Relaxed crystal structures

RbIrCl6 (R-3m), relaxed in r2SCAN+rVV10:
{"group": "R-3m", "cell": {"a": 9.269, "c": 8.383}, "sites": [["Rb", "3a", 0, 0, 0], ["Ir", "3b", 0, 0, 0.5], ["Cl", "18h", 0.1165, 0.8835, 0.6598]]}

Rb2Si3Cl14 (P-42m), relaxed in r2SCAN+rVV10:
{"group": "P-42m", "cell": {"a": 6.25, "c": 16.919}, "sites": [["Rb", "2e", 0.5, 0, 0], ["Cl", "1a", 0, 0, 0], ["Cl", "1d", 0.5, 0.5, 0], ["Si", "2g", 0, 0, 0.2552], ["Si", "1b", 0.5, 0.5, 0.5], ["Cl", "4n", 0.1904, 0.1904, 0.1887], ["Cl", "4n", 0.1881, 0.1881, 0.6766], ["Cl", "4n", 0.312, 0.312, 0.4318]]}

Cs2RbIrCl6 (Fm-3m), relaxed in r2SCAN+rVV10:
{"group": "Fm-3m", "cell": {"a": 10.724}, "sites": [["Cs", "8c", 0.25, 0.25, 0.25], ["Rb", "4b", 0.5, 0.5, 0.5], ["Ir", "4a", 0, 0, 0], ["Cl", "24e", 0.2188, 0, 0]]}

Cs2RbIrCl6 (Cmmm), relaxed in r2SCAN+rVV10:
{"group": "Cmmm", "cell": {"a": 10.618, "b": 11.246, "c": 10.736}, "sites": [["Ir", "2a", 0, 0, 0], ["Ir", "2c", 0.5, 0, 0.5], ["Rb", "2b", 0.5, 0, 0], ["Rb", "2d", 0, 0, 0.5], ["Cs", "8m", 0.25, 0.25, 0.2246], ["Cl", "4g", 0.2203, 0, 0], ["Cl", "4i", 0, 0.2115, 0], ["Cl", "4k", 0, 0, 0.2181], ["Cl", "4j", 0, 0.2881, 0.5], ["Cl", "8o", 0.3436, 0, 0.3454]]}

Rb2K7Cl9 (Amm2), relaxed in r2SCAN+rVV10:
{"group": "Amm2", "cell": {"a": 6.243, "b": 6.271, "c": 31.957}, "sites": [["Rb", "2a", 0, 0, 0], ["Cl", "2b", 0.5, 0, -0.0008], ["K", "2b", 0.5, 0, 0.0976], ["Cl", "2a", 0, 0, 0.1005], ["K", "2a", 0, 0, 0.199], ["Cl", "2b", 0.5, 0, 0.198], ["K", "2b", 0.5, 0, 0.2965], ["Cl", "2a", 0, 0, 0.2952], ["Rb", "2a", 0, 0, 0.3948], ["Cl", "2b", 0.5, 0, 0.393], ["K", "2a", 0, 0, 0.6082], ["Cl", "2b", 0.5, 0, 0.6054], ["K", "2b", 0.5, 0, 0.7021], ["Cl", "2a", 0, 0, 0.7029], ["K", "2a", 0, 0, 0.8], ["Cl", "2b", 0.5, 0, 0.8006], ["K", "2b", 0.5, 0, 0.9011], ["Cl", "2a", 0, 0, 0.8994]]}

Rb2Tl7Cl9 (Amm2), relaxed in r2SCAN+rVV10:
{"group": "Amm2", "cell": {"a": 6.328, "b": 6.375, "c": 32}, "sites": [["Rb", "2a", 0, 0, 0], ["Cl", "2b", 0.5, 0, 0.001], ["Tl", "2b", 0.5, 0, 0.0979], ["Cl", "2a", 0, 0, 0.0997], ["Tl", "2a", 0, 0, 0.198], ["Cl", "2b", 0.5, 0, 0.199], ["Tl", "2b", 0.5, 0, 0.2996], ["Cl", "2a", 0, 0, 0.2975], ["Rb", "2a", 0, 0, 0.3959], ["Cl", "2b", 0.5, 0, 0.3977], ["Tl", "2a", 0, 0, 0.5986], ["Cl", "2b", 0.5, 0, 0.6062], ["Tl", "2b", 0.5, 0, 0.7011], ["Cl", "2a", 0, 0, 0.6901], ["Tl", "2a", 0, 0, 0.7964], ["Cl", "2b", 0.5, 0, 0.8038], ["Tl", "2b", 0.5, 0, 0.9034], ["Cl", "2a", 0, 0, 0.8978]]}
